Relaxed point defects in LaTa7O19 (P-6c2)

Each is one defect in a periodic cell, named by the atoms that it adds and removes. Nearby atoms may have rearranged, and its site needn't be the most stable one. Unless it was free, the lattice is the bulk crystal's, which may come from another functional.

Ta in place of one La atom (La5O114Ta43, charge +1, atomic moments summing to 0.8 μB), loosely relaxed in r2SCAN:
162
Lattice="9.3643 5.4065 0 0 10.813 0 0 0 20.0286" pbc="T T T"
Ta 0.001 3.465 0
Ta 6.364 3.673 0.001
La 3.124 5.408 -0.001
Ta 2.998 9.082 0
La 6.242 10.813 0.002
O 1.621 3.735 1.108
O 5.321 4.945 1.109
O 8.847 7.144 1.099
O 2.417 7.543 1.107
O 4.57 9.305 1.126
O 8.38 10.116 1.128
O 1.771 10.399 1.101
O 5.772 13.013 1.127
O 8.118 14.89 1.1
O 3.119 5.41 2.553
O 6.237 10.802 2.564
O 3.993 3.244 3.047
O 0.808 5.724 3.05
O 4.569 7.242 3.048
O 6.981 8.612 3.033
O 0.009 10.804 2.987
O 3.978 11.273 3.027
O 7.754 12.541 3.033
O 1.785 1.859 3.079
Ta 1.988 3.796 3.11
Ta 5.091 5.233 3.112
O 6.878 6.009 3.08
Ta 2.276 7.196 3.11
Ta 8.375 7.157 3.145
O 0.686 8.303 3.079
Ta 5.032 9.201 3.113
Ta 8.229 10.564 3.115
Ta 2.029 10.809 3.145
Ta 5.463 12.655 3.114
Ta 8.336 14.483 3.143
O 9.362 8.897 3.283
O 3.02 9.064 3.274
O 6.334 14.463 3.286
O 2.091 4.052 4.994
O 4.818 5.193 4.995
O 2.459 6.983 4.993
O 8.647 6.997 5.017
O 5.149 9.474 4.981
O 7.941 10.534 4.984
O 1.754 10.645 5.019
O 5.623 12.417 4.983
O 8.345 14.799 5.017
O 0 3.573 6.655
O 3.092 9.025 6.661
O 6.267 14.429 6.653
O 3.919 3.172 6.925
Ta 1.99 3.768 6.887
Ta 5.119 5.253 6.889
O 0.789 5.824 6.919
Ta 2.256 7.214 6.886
O 4.661 7.213 6.92
Ta 8.438 7.209 6.9
O 6.989 8.559 6.936
Ta 5.083 9.16 6.884
Ta 8.252 10.638 6.886
Ta 2.037 10.734 6.903
O 3.931 11.287 6.937
Ta 5.401 12.642 6.883
O 7.795 12.582 6.931
Ta 8.267 14.519 6.9
O 1.638 1.824 6.968
O 6.98 5.903 6.965
O 0.737 8.459 6.971
O 0.005 10.81 7.339
O 6.24 10.807 7.344
O 3.12 5.41 7.375
O 1.607 3.835 8.872
O 5.245 4.887 8.873
O 2.516 7.505 8.872
O 8.745 7.499 8.87
O 4.721 9.235 8.857
O 2.128 10.311 8.873
O 8.368 10.287 8.858
O 5.638 12.917 8.859
O 7.861 14.634 8.871
La 0.001 0 10.014
La 3.123 5.406 10.023
Ta 3.116 9.015 10.014
Ta 9.363 9.006 10.014
La 6.242 10.812 10.003
Ta 6.247 14.417 10.015
O 0.625 2.094 11.159
O 4.641 3.829 11.169
O 0.995 4.877 11.167
O 7.243 4.896 11.16
O 3.725 7.513 11.17
O 1.495 9.22 11.157
O 7.753 9.232 11.152
O 4.122 10.29 11.154
O 6.849 12.909 11.154
O 6.238 10.81 12.646
O 3.123 5.414 12.682
O 0.007 10.811 12.698
O 2.432 11.377 13.05
Ta 0.948 1.797 13.125
O 2.369 3.194 13.098
Ta 4.289 3.766 13.144
Ta 1.118 5.206 13.145
Ta 7.337 5.322 13.126
O 5.432 5.879 13.096
O 1.555 7.162 13.092
Ta 3.964 7.243 13.144
O 7.709 7.228 13.055
O 5.435 8.588 13.111
Ta 1.073 9.069 13.121
Ta 7.376 9.166 13.14
Ta 4.253 10.654 13.143
O 8.569 11.222 13.106
O 4.733 12.628 13.112
Ta 7.087 12.607 13.142
O 8.604 13.868 13.055
O 0.001 3.566 13.373
O 6.278 3.625 13.373
O 3.084 9.037 13.363
O 0.728 1.594 15.008
O 4.211 4.077 15.045
O 1.42 5.139 15.047
O 7.63 5.234 15.008
O 3.728 7.027 15.048
O 1.019 9.373 15.005
O 7.273 9.448 15.035
O 4.548 10.6 15.036
O 6.902 12.381 15.035
O 0.004 3.502 16.743
O 6.335 3.664 16.741
O 3.023 9.074 16.753
Ta 0.994 1.761 16.882
Ta 4.328 3.813 16.915
Ta 1.132 5.163 16.916
Ta 7.356 5.382 16.881
Ta 3.913 7.261 16.916
O 7.588 7.255 16.946
Ta 1.017 9.059 16.879
Ta 7.376 9.189 16.919
Ta 4.272 10.65 16.92
O 2.519 11.475 16.949
Ta 7.069 12.601 16.92
O 8.638 13.758 16.947
O 2.381 3.234 16.994
O 5.394 5.864 16.993
O 1.582 7.14 17.001
O 5.375 8.641 16.981
O 0.013 10.814 17.037
O 8.552 11.144 16.982
O 4.813 12.657 16.98
O 3.124 5.419 17.464
O 6.239 10.811 17.476
O 0.528 1.743 18.925
O 4.794 3.904 18.899
O 0.981 4.713 18.902
O 7.6 4.985 18.927
O 3.589 7.61 18.901
O 7.741 9.137 18.92
O 1.243 9.489 18.926
O 4.04 10.355 18.921
O 6.94 12.948 18.92
Ta 0.002 10.812 20.026
